Relaxed structures from a DFT study of MoN adsorbed on Mo(111)

They can include metastable forms and reference structures, such as a clean host or a free molecule. Learned potentials proposed many of the starting structures, and made any amorphous part.

A slab (Mo85N), relaxed in rev-vdW-DF2 with the first 42 atoms held:
86
Lattice="11.7814 0 0 -5.8907 10.203 0 0 0 25" pbc="T T F"
Mo 9.257 0.486 6
Mo 1.683 1.943 6
Mo 5.891 3.401 6
Mo -1.683 4.859 6
Mo 2.525 6.316 6
Mo 6.732 7.774 6
Mo -0.841 9.231 6
Mo 6.732 0.972 6.909
Mo -0.841 2.429 6.909
Mo 3.366 3.887 6.909
Mo 7.574 5.344 6.909
Mo 0 6.802 6.909
Mo 4.208 8.26 6.909
Mo -3.366 9.717 6.909
Mo 0 0 7.818
Mo 4.208 1.458 7.818
Mo 8.415 2.915 7.818
Mo 0.842 4.373 7.818
Mo 5.049 5.83 7.818
Mo -2.525 7.288 7.818
Mo 1.683 8.745 7.818
Mo 9.257 0.486 8.727
Mo 1.683 1.943 8.727
Mo 5.891 3.401 8.727
Mo -1.683 4.859 8.727
Mo 2.525 6.316 8.727
Mo 6.732 7.774 8.727
Mo -0.841 9.231 8.727
Mo 6.732 0.972 9.636
Mo -0.841 2.429 9.636
Mo 3.366 3.887 9.636
Mo 7.574 5.344 9.636
Mo 0 6.802 9.636
Mo 4.208 8.26 9.636
Mo -3.366 9.717 9.636
Mo 0 0 10.545
Mo 4.208 1.458 10.545
Mo 8.415 2.915 10.545
Mo 0.842 4.373 10.545
Mo 5.049 5.83 10.545
Mo -2.525 7.288 10.545
Mo 1.683 8.745 10.545
Mo 2.524 6.308 11.438
Mo 9.257 0.486 11.461
Mo 1.687 1.946 11.472
Mo 5.884 3.402 11.473
Mo -1.682 4.863 11.467
Mo 6.738 7.769 11.462
Mo -0.837 9.235 11.466
Mo 6.726 0.975 12.401
Mo -0.851 2.429 12.388
Mo 3.372 3.884 12.396
Mo 7.575 5.339 12.394
Mo -0.003 6.796 12.398
Mo 4.211 8.259 12.371
Mo -3.365 9.719 12.39
Mo 4.193 1.472 13.307
Mo 8.408 2.913 13.282
Mo 0.841 4.359 13.303
Mo 5.037 5.824 13.3
Mo -2.51 7.304 13.294
Mo 1.685 8.742 13.3
Mo 5.883 10.186 13.284
Mo 2.525 6.321 14.182
Mo 9.241 0.492 14.268
Mo 1.656 1.956 14.26
Mo 5.879 3.412 14.302
Mo -1.715 4.881 14.269
Mo 6.739 7.758 14.261
Mo -0.84 9.254 14.276
Mo 6.727 0.98 15.029
Mo -0.884 2.386 15.005
Mo 7.596 5.348 15.018
Mo 4.223 8.285 15.039
Mo -3.383 9.728 15.011
Mo -0.01 6.824 15.075
Mo 3.341 3.852 15.169
Mo 8.408 2.925 15.74
Mo 4.2 1.405 15.773
Mo 0.677 4.318 15.836
Mo 5.106 5.93 15.811
Mo -2.519 7.317 15.765
Mo 1.699 8.76 15.804
Mo 5.889 10.168 15.762
Mo 2.655 6.28 16.665
N 2.358 4.412 16.906

A slab (Mo85N), relaxed in rev-vdW-DF2 with the first 42 atoms held:
86
Lattice="11.7814 0 0 -5.8907 10.203 0 0 0 25" pbc="T T F"
Mo 9.257 0.486 6
Mo 1.683 1.943 6
Mo 5.891 3.401 6
Mo -1.683 4.859 6
Mo 2.525 6.316 6
Mo 6.732 7.774 6
Mo -0.841 9.231 6
Mo 6.732 0.972 6.909
Mo -0.841 2.429 6.909
Mo 3.366 3.887 6.909
Mo 7.574 5.344 6.909
Mo 0 6.802 6.909
Mo 4.208 8.26 6.909
Mo -3.366 9.717 6.909
Mo 0 0 7.818
Mo 4.208 1.458 7.818
Mo 8.415 2.915 7.818
Mo 0.842 4.373 7.818
Mo 5.049 5.83 7.818
Mo -2.525 7.288 7.818
Mo 1.683 8.745 7.818
Mo 9.257 0.486 8.727
Mo 1.683 1.943 8.727
Mo 5.891 3.401 8.727
Mo -1.683 4.859 8.727
Mo 2.525 6.316 8.727
Mo 6.732 7.774 8.727
Mo -0.841 9.231 8.727
Mo 6.732 0.972 9.636
Mo -0.841 2.429 9.636
Mo 3.366 3.887 9.636
Mo 7.574 5.344 9.636
Mo 0 6.802 9.636
Mo 4.208 8.26 9.636
Mo -3.366 9.717 9.636
Mo 0 0 10.545
Mo 4.208 1.458 10.545
Mo 8.415 2.915 10.545
Mo 0.842 4.373 10.545
Mo 5.049 5.83 10.545
Mo -2.525 7.288 10.545
Mo 1.683 8.745 10.545
Mo 2.516 6.32 11.442
Mo 9.26 0.477 11.475
Mo 1.682 1.956 11.473
Mo 5.892 3.394 11.467
Mo -1.682 4.857 11.467
Mo 6.723 7.78 11.454
Mo -0.833 9.231 11.468
Mo 6.732 0.954 12.409
Mo -0.842 2.431 12.413
Mo 3.37 3.874 12.388
Mo 7.582 5.331 12.372
Mo -0.005 6.796 12.377
Mo 4.208 8.268 12.389
Mo -3.37 9.729 12.386
Mo -0.007 0.012 13.298
Mo 4.2 1.464 13.3
Mo 8.417 2.89 13.299
Mo 0.846 4.406 13.332
Mo 5.066 5.822 13.274
Mo -2.551 7.296 13.27
Mo 1.68 8.706 13.337
Mo 2.615 6.293 14.184
Mo 6.732 7.793 14.239
Mo -0.852 9.248 14.249
Mo 9.232 0.468 14.291
Mo 1.655 1.979 14.292
Mo 5.899 3.366 14.264
Mo -1.696 4.842 14.259
Mo 7.581 5.321 14.99
Mo -3.374 9.744 15.007
Mo 6.721 0.938 15.051
Mo -0.849 2.438 15.055
Mo 3.393 3.848 15.069
Mo -0.186 6.842 15.088
Mo 4.249 8.285 15.066
Mo -0.003 0.01 15.77
Mo 4.181 1.456 15.777
Mo 8.397 2.891 15.752
Mo 0.865 4.509 15.841
Mo 5.186 5.807 15.814
Mo -2.644 7.322 15.759
Mo 1.656 8.593 15.844
Mo 2.83 6.26 16.651
N 0.914 6.594 16.745

A slab (Mo85N), relaxed in rev-vdW-DF2 with the first 42 atoms held:
86
Lattice="11.7814 0 0 -5.8907 10.203 0 0 0 25" pbc="T T F"
Mo 9.257 0.486 6
Mo 1.683 1.943 6
Mo 5.891 3.401 6
Mo -1.683 4.859 6
Mo 2.525 6.316 6
Mo 6.732 7.774 6
Mo -0.841 9.231 6
Mo 6.732 0.972 6.909
Mo -0.841 2.429 6.909
Mo 3.366 3.887 6.909
Mo 7.574 5.344 6.909
Mo 0 6.802 6.909
Mo 4.208 8.26 6.909
Mo -3.366 9.717 6.909
Mo 0 0 7.818
Mo 4.208 1.458 7.818
Mo 8.415 2.915 7.818
Mo 0.842 4.373 7.818
Mo 5.049 5.83 7.818
Mo -2.525 7.288 7.818
Mo 1.683 8.745 7.818
Mo 9.257 0.486 8.727
Mo 1.683 1.943 8.727
Mo 5.891 3.401 8.727
Mo -1.683 4.859 8.727
Mo 2.525 6.316 8.727
Mo 6.732 7.774 8.727
Mo -0.841 9.231 8.727
Mo 6.732 0.972 9.636
Mo -0.841 2.429 9.636
Mo 3.366 3.887 9.636
Mo 7.574 5.344 9.636
Mo 0 6.802 9.636
Mo 4.208 8.26 9.636
Mo -3.366 9.717 9.636
Mo 0 0 10.545
Mo 4.208 1.458 10.545
Mo 8.415 2.915 10.545
Mo 0.842 4.373 10.545
Mo 5.049 5.83 10.545
Mo -2.525 7.288 10.545
Mo 1.683 8.745 10.545
Mo 5.898 3.407 11.439
Mo 9.254 0.49 11.464
Mo 1.689 1.947 11.464
Mo -1.686 4.854 11.471
Mo 2.527 6.317 11.466
Mo 6.738 7.773 11.473
Mo -0.844 9.227 11.467
Mo 6.733 0.96 12.375
Mo -0.835 2.426 12.397
Mo 3.363 3.888 12.398
Mo 7.578 5.337 12.394
Mo -0.009 6.792 12.395
Mo 4.202 8.258 12.386
Mo -3.373 9.711 12.394
Mo -0.005 0.009 13.285
Mo 4.211 1.452 13.297
Mo 8.406 2.92 13.303
Mo 0.856 4.375 13.298
Mo 5.058 5.842 13.3
Mo -2.539 7.262 13.304
Mo 1.666 8.743 13.283
Mo 5.886 3.384 14.183
Mo 9.252 0.495 14.269
Mo 1.666 1.939 14.275
Mo -1.695 4.822 14.296
Mo 2.508 6.311 14.272
Mo 6.72 7.772 14.257
Mo -0.871 9.211 14.272
Mo 6.721 0.92 15.044
Mo -0.809 2.426 15.03
Mo -0.016 6.795 15.017
Mo 4.172 8.307 15.005
Mo -3.391 9.704 15.02
Mo 3.358 3.867 15.076
Mo 7.568 5.365 15.164
Mo -0.002 0.011 15.745
Mo 4.212 1.422 15.8
Mo 8.425 2.791 15.812
Mo 0.852 4.387 15.767
Mo 4.928 5.934 15.833
Mo -2.497 7.305 15.772
Mo 1.66 8.729 15.759
Mo 6.025 3.374 16.668
N 6.446 5.215 16.906

A slab (Mo85N), relaxed in rev-vdW-DF2 with the first 42 atoms held:
86
Lattice="11.7814 0 0 -5.8907 10.203 0 0 0 25" pbc="T T F"
Mo 9.257 0.486 6
Mo 1.683 1.943 6
Mo 5.891 3.401 6
Mo -1.683 4.859 6
Mo 2.525 6.316 6
Mo 6.732 7.774 6
Mo -0.841 9.231 6
Mo 6.732 0.972 6.909
Mo -0.841 2.429 6.909
Mo 3.366 3.887 6.909
Mo 7.574 5.344 6.909
Mo 0 6.802 6.909
Mo 4.208 8.26 6.909
Mo -3.366 9.717 6.909
Mo 0 0 7.818
Mo 4.208 1.458 7.818
Mo 8.415 2.915 7.818
Mo 0.842 4.373 7.818
Mo 5.049 5.83 7.818
Mo -2.525 7.288 7.818
Mo 1.683 8.745 7.818
Mo 9.257 0.486 8.727
Mo 1.683 1.943 8.727
Mo 5.891 3.401 8.727
Mo -1.683 4.859 8.727
Mo 2.525 6.316 8.727
Mo 6.732 7.774 8.727
Mo -0.841 9.231 8.727
Mo 6.732 0.972 9.636
Mo -0.841 2.429 9.636
Mo 3.366 3.887 9.636
Mo 7.574 5.344 9.636
Mo 0 6.802 9.636
Mo 4.208 8.26 9.636
Mo -3.366 9.717 9.636
Mo 0 0 10.545
Mo 4.208 1.458 10.545
Mo 8.415 2.915 10.545
Mo 0.842 4.373 10.545
Mo 5.049 5.83 10.545
Mo -2.525 7.288 10.545
Mo 1.683 8.745 10.545
Mo 1.67 1.95 11.45
Mo 9.255 0.491 11.47
Mo 5.895 3.405 11.466
Mo -1.678 4.844 11.473
Mo 2.526 6.328 11.471
Mo 6.734 7.765 11.461
Mo -0.837 9.227 11.465
Mo 6.727 0.966 12.385
Mo -0.85 2.425 12.406
Mo 3.362 3.903 12.384
Mo 7.578 5.336 12.401
Mo 0.001 6.794 12.411
Mo 4.205 8.261 12.403
Mo -3.353 9.701 12.37
Mo 4.163 1.481 13.246
Mo 8.419 2.898 13.318
Mo 0.827 4.375 13.299
Mo 5.039 5.847 13.296
Mo -2.518 7.246 13.288
Mo 1.699 8.757 13.314
Mo 5.894 10.194 13.261
Mo 1.676 1.96 14.232
Mo 9.287 0.479 14.291
Mo 5.887 3.44 14.254
Mo -1.702 4.819 14.315
Mo 2.501 6.354 14.307
Mo 6.744 7.757 14.262
Mo -0.872 9.203 14.259
Mo 6.494 1.02 14.993
Mo 3.362 3.91 15.002
Mo -3.303 9.685 14.972
Mo -0.788 2.446 15.103
Mo 7.564 5.33 15.05
Mo -0.001 6.8 15.053
Mo 4.251 8.22 15.101
Mo -2.531 7.245 15.749
Mo 4.106 1.503 15.755
Mo 8.423 2.81 15.813
Mo 0.857 4.382 15.777
Mo 5.032 5.826 15.78
Mo 1.719 8.831 15.803
Mo -5.725 10.18 15.764
N 8.047 0.727 16.234
Mo 9.825 0.323 16.874

A slab (Mo85N), relaxed in rev-vdW-DF2 with the first 42 atoms held:
86
Lattice="11.7814 0 0 -5.8907 10.203 0 0 0 25" pbc="T T F"
Mo 9.257 0.486 6
Mo 1.683 1.943 6
Mo 5.891 3.401 6
Mo -1.683 4.859 6
Mo 2.525 6.316 6
Mo 6.732 7.774 6
Mo -0.841 9.231 6
Mo 6.732 0.972 6.909
Mo -0.841 2.429 6.909
Mo 3.366 3.887 6.909
Mo 7.574 5.344 6.909
Mo 0 6.802 6.909
Mo 4.208 8.26 6.909
Mo -3.366 9.717 6.909
Mo 0 0 7.818
Mo 4.208 1.458 7.818
Mo 8.415 2.915 7.818
Mo 0.842 4.373 7.818
Mo 5.049 5.83 7.818
Mo -2.525 7.288 7.818
Mo 1.683 8.745 7.818
Mo 9.257 0.486 8.727
Mo 1.683 1.943 8.727
Mo 5.891 3.401 8.727
Mo -1.683 4.859 8.727
Mo 2.525 6.316 8.727
Mo 6.732 7.774 8.727
Mo -0.841 9.231 8.727
Mo 6.732 0.972 9.636
Mo -0.841 2.429 9.636
Mo 3.366 3.887 9.636
Mo 7.574 5.344 9.636
Mo 0 6.802 9.636
Mo 4.208 8.26 9.636
Mo -3.366 9.717 9.636
Mo 0 0 10.545
Mo 4.208 1.458 10.545
Mo 8.415 2.915 10.545
Mo 0.842 4.373 10.545
Mo 5.049 5.83 10.545
Mo -2.525 7.288 10.545
Mo 1.683 8.745 10.545
Mo 1.684 1.936 11.439
Mo 9.26 0.486 11.462
Mo 5.89 3.398 11.465
Mo -1.687 4.865 11.467
Mo 2.526 6.308 11.464
Mo 6.732 7.777 11.472
Mo -0.844 9.23 11.475
Mo 6.737 0.972 12.387
Mo -0.85 2.43 12.373
Mo 3.366 3.882 12.396
Mo 7.571 5.35 12.393
Mo -0.001 6.803 12.394
Mo 4.204 8.25 12.397
Mo -3.371 9.709 12.394
Mo 4.207 1.442 13.302
Mo 8.419 2.923 13.285
Mo 0.832 4.366 13.3
Mo 5.038 5.813 13.295
Mo -2.547 7.305 13.304
Mo 1.688 8.738 13.283
Mo -5.884 10.201 13.303
Mo 1.667 1.943 14.183
Mo 9.259 0.477 14.265
Mo 5.886 3.41 14.256
Mo -1.69 4.885 14.273
Mo 2.519 6.32 14.277
Mo 6.702 7.793 14.303
Mo -0.843 9.233 14.263
Mo 6.782 0.972 15.005
Mo -0.886 2.453 15.042
Mo 7.564 5.344 15.016
Mo -0.004 6.822 15.021
Mo 4.177 8.225 15.028
Mo 3.35 3.893 15.078
Mo -3.342 9.699 15.172
Mo 1.683 8.729 15.744
Mo 11.659 0.044 15.811
Mo 4.351 1.509 15.836
Mo 8.406 2.936 15.761
Mo 0.798 4.372 15.8
Mo 5.048 5.807 15.767
Mo -2.533 7.238 15.771
Mo 1.589 1.829 16.667
N 2.974 0.542 16.908
